Relaxed structures: RaSrHfSnO6

In RaSrHfSnO6, one Hf atom in 4 was replaced by Nb, In or Bi. All runs used one cell of 40 atoms, in which the atoms and the lattice relaxed.

Nb substituting for Hf in RaSrHfSnO6 (F-43m), 1 in 4, spin-polarized, relaxed in r2SCAN (VASP):
{"group": "P-43m", "cell": {"a": 8.276}, "sites": [["Hf", "3c", 0, 0.5, 0.5], ["Nb", "1a", 0, 0, 0], ["O", "6f", 0, 0, 0.2488], ["O", "6g", 0.2498, 0.5, 0.5], ["O", "12h", 0, 0.2497, 0.5], ["Ra", "4e", 0.2495, 0.2495, 0.7505], ["Sn", "1b", 0.5, 0.5, 0.5], ["Sn", "3d", 0, 0, 0.5], ["Sr", "4e", 0.2488, 0.2488, 0.2488]]}

In substituting for Hf in RaSrHfSnO6 (F-43m), 1 in 4, spin-polarized, relaxed in r2SCAN (VASP):
{"group": "P-43m", "cell": {"a": 8.308}, "sites": [["Hf", "3c", 0, 0.5, 0.5], ["In", "1a", 0, 0, 0], ["O", "6f", 0, 0, 0.2568], ["O", "6g", 0.2502, 0.5, 0.5], ["O", "12h", 0, 0.251, 0.5], ["Ra", "4e", 0.2484, 0.2484, 0.7516], ["Sn", "1b", 0.5, 0.5, 0.5], ["Sn", "3d", 0, 0, 0.5], ["Sr", "4e", 0.2462, 0.2462, 0.2462]]}

Bi substituting for Hf in RaSrHfSnO6 (F-43m), 1 in 4, spin-polarized, relaxed in r2SCAN (VASP):
{"group": "P-43m", "cell": {"a": 8.341}, "sites": [["Bi", "1a", 0, 0, 0], ["Hf", "3c", 0, 0.5, 0.5], ["O", "6f", 0, 0, 0.2589], ["O", "6g", 0.2507, 0.5, 0.5], ["O", "12h", 0, 0.2512, 0.5], ["Ra", "4e", 0.2505, 0.2505, 0.7495], ["Sn", "1b", 0.5, 0.5, 0.5], ["Sn", "3d", 0, 0, 0.5], ["Sr", "4e", 0.2533, 0.2533, 0.2533]]}

Bi substituting for Hf in RaSrHfSnO6 (F-43m), 1 in 4, spin-polarized, relaxed in PBEsol (VASP):
{"group": "P-43m", "cell": {"a": 8.317}, "sites": [["Bi", "1a", 0, 0, 0], ["Hf", "3c", 0, 0.5, 0.5], ["O", "6f", 0, 0, 0.2584], ["O", "6g", 0.25, 0.5, 0.5], ["O", "12h", 0, 0.2515, 0.5], ["Ra", "4e", 0.2508, 0.2508, 0.7492], ["Sn", "1b", 0.5, 0.5, 0.5], ["Sn", "3d", 0, 0, 0.5], ["Sr", "4e", 0.2531, 0.2531, 0.2531]]}
